Relaxed structures from a DFT study of CH3O adsorbed on Ir(111) precovered with 7.8 Cl per nm²

They can include metastable forms and reference structures, such as a clean host or a free molecule. Learned potentials proposed many of the starting structures, and made any amorphous part.

A slab (Cl8Ir96), relaxed in rev-vdW-DF2 with the first 64 atoms held:
104
Lattice="10.9144 0 0 -5.4572 9.4522 0 0 0 27.5" pbc="T T F"
Ir 1.364 0.788 6
Ir 4.093 0.788 6
Ir 6.822 0.788 6
Ir 9.55 0.788 6
Ir 0 3.151 6
Ir 2.729 3.151 6
Ir 5.457 3.151 6
Ir 8.186 3.151 6
Ir -1.364 5.514 6
Ir 1.364 5.514 6
Ir 4.093 5.514 6
Ir 6.822 5.514 6
Ir -2.729 7.877 6
Ir 0 7.877 6
Ir 2.729 7.877 6
Ir 5.457 7.877 6
Ir 0 0 8.228
Ir 2.729 0 8.228
Ir 5.457 0 8.228
Ir 8.186 0 8.228
Ir -1.364 2.363 8.228
Ir 1.364 2.363 8.228
Ir 4.093 2.363 8.228
Ir 6.822 2.363 8.228
Ir -2.729 4.726 8.228
Ir 0 4.726 8.228
Ir 2.729 4.726 8.228
Ir 5.457 4.726 8.228
Ir -4.093 7.089 8.228
Ir -1.364 7.089 8.228
Ir 1.364 7.089 8.228
Ir 4.093 7.089 8.228
Ir 0 1.575 10.456
Ir 2.729 1.575 10.456
Ir 5.457 1.575 10.456
Ir 8.186 1.575 10.456
Ir -1.364 3.938 10.456
Ir 1.364 3.938 10.456
Ir 4.093 3.938 10.456
Ir 6.822 3.938 10.456
Ir -2.729 6.301 10.456
Ir 0 6.301 10.456
Ir 2.729 6.301 10.456
Ir 5.457 6.301 10.456
Ir -4.093 8.665 10.456
Ir -1.364 8.665 10.456
Ir 1.364 8.665 10.456
Ir 4.093 8.665 10.456
Ir 1.364 0.788 12.684
Ir 4.093 0.788 12.684
Ir 6.822 0.788 12.684
Ir 9.55 0.788 12.684
Ir 0 3.151 12.684
Ir 2.729 3.151 12.684
Ir 5.457 3.151 12.684
Ir 8.186 3.151 12.684
Ir -1.364 5.514 12.684
Ir 1.364 5.514 12.684
Ir 4.093 5.514 12.684
Ir 6.822 5.514 12.684
Ir -2.729 7.877 12.684
Ir 0 7.877 12.684
Ir 2.729 7.877 12.684
Ir 5.457 7.877 12.684
Ir 2.724 0 14.924
Ir 10.902 0.014 14.89
Ir 1.368 2.358 14.859
Ir 4.106 2.357 14.946
Ir 9.544 2.362 14.945
Ir 0.008 4.726 14.876
Ir 2.725 4.726 14.879
Ir 5.46 4.71 14.88
Ir 8.195 4.708 14.88
Ir -4.085 7.092 14.872
Ir -1.363 7.083 14.916
Ir 4.095 7.093 14.914
Ir 5.482 0.005 14.954
Ir 6.826 2.353 14.974
Ir 1.37 7.092 14.96
Ir 2.727 9.449 14.981
Ir 1.378 3.924 17.014
Ir 5.468 6.291 17.003
Ir 0.019 1.598 17.056
Ir 2.735 1.557 17.08
Ir -1.328 3.946 17.08
Ir 4.082 3.939 17.085
Ir 6.836 3.923 17.075
Ir -2.717 6.333 17.056
Ir -0.001 6.296 17.102
Ir 2.736 6.28 17.094
Ir -4.076 8.667 17.101
Ir -1.377 8.651 17.072
Ir 4.126 8.665 17.102
Ir 5.442 1.58 17.168
Ir 8.212 1.589 17.17
Ir 1.372 8.633 17.171
Cl 6.901 5.431 18.998
Cl 1.421 2.174 19.069
Cl -0.601 5.115 19.146
Cl 3.428 5.15 19.141
Cl 5.444 8.523 19.138
Cl 5.142 1.756 19.445
Cl 8.511 1.809 19.442
Cl 1.367 8.317 19.452
